Relaxed crystal structures

ScSbO3 (Pnma), relaxed in HSE06+D3:
{"group": "Pnma", "cell": {"a": 7.73, "b": 3.223, "c": 10.488}, "sites": [["Sc", "4c", 0.1714, 0.25, 0.037], ["Sb", "4c", 0.0195, 0.25, 0.6824], ["O", "4c", 0.1677, 0.25, 0.5129], ["O", "4c", 0.3244, 0.25, 0.2134], ["O", "4c", 0.4937, 0.25, 0.6085]]}

RhSbS3 (Pnma), relaxed in HSE06+D3:
{"group": "Pnma", "cell": {"a": 8.357, "b": 3.621, "c": 12.2}, "sites": [["Rh", "4c", 0.1686, 0.25, 0.0481], ["Sb", "4c", -0.0051, 0.25, 0.6713], ["S", "4c", 0.1659, 0.25, 0.4942], ["S", "4c", 0.306, 0.25, 0.2141], ["S", "4c", 0.4942, 0.25, 0.6025]]}

GaSbO3 (Pnma), relaxed in HSE06+D3:
{"group": "Pnma", "cell": {"a": 5.828, "b": 3.686, "c": 12.128}, "sites": [["Ga", "4c", 0.7694, 0.25, 0.8222], ["Sb", "4c", 0.2522, 0.25, -0.0389], ["O", "4c", 0.8689, 0.25, 0.9945], ["O", "4c", 0.0861, 0.25, 0.8031], ["O", "4c", 0.2847, 0.25, 0.1326]]}

InSbO3 (Pnma), relaxed in HSE06+D3:
{"group": "Pnma", "cell": {"a": 7.897, "b": 3.296, "c": 10.581}, "sites": [["In", "4c", 0.1705, 0.25, 0.0406], ["Sb", "4c", 0.0146, 0.25, 0.6797], ["O", "4c", 0.1617, 0.25, 0.5159], ["O", "4c", 0.3386, 0.25, 0.2132], ["O", "4c", 0.4931, 0.25, 0.6109]]}

InSbO2S (Pnma), relaxed in HSE06+D3:
{"group": "Pnma", "cell": {"a": 6.833, "b": 3.896, "c": 11.965}, "sites": [["In", "4c", -0.0269, 0.25, 0.1085], ["Sb", "4c", -0.0572, 0.25, 0.6096], ["O", "4c", 0.1195, 0.25, 0.4738], ["S", "4c", 0.2906, 0.25, 0.2049], ["O", "4c", 0.6069, 0.25, 0.5591]]}

GaSbO3 (Pnma), relaxed in HSE06+D3:
{"group": "Pnma", "cell": {"a": 7.433, "b": 3.082, "c": 10.47}, "sites": [["Ga", "4c", 0.1611, 0.25, 0.0394], ["Sb", "4c", 0.0265, 0.25, 0.6805], ["O", "4c", 0.1792, 0.25, 0.5099], ["O", "4c", 0.301, 0.25, 0.2097], ["O", "4c", 0.5025, 0.25, 0.6049]]}

YSbO2S (Pnma), relaxed in HSE06+D3:
{"group": "Pnma", "cell": {"a": 9.035, "b": 3.689, "c": 10.224}, "sites": [["Y", "4c", -0.1527, 0.25, 0.0309], ["Sb", "4c", 0.0183, 0.25, 0.6465], ["O", "4c", 0.0985, 0.25, 0.4629], ["S", "4c", 0.2791, 0.25, 0.1869], ["O", "4c", 0.5534, 0.25, 0.59]]}

ScSbO2S (Pnma), relaxed in HSE06+D3:
{"group": "Pnma", "cell": {"a": 7.182, "b": 3.883, "c": 11.386}, "sites": [["Sc", "4c", -0.098, 0.25, 0.0801], ["Sb", "4c", 0.0207, 0.25, 0.6319], ["O", "4c", 0.1301, 0.25, 0.4734], ["S", "4c", 0.2657, 0.25, 0.1981], ["O", "4c", 0.5369, 0.25, 0.577]]}
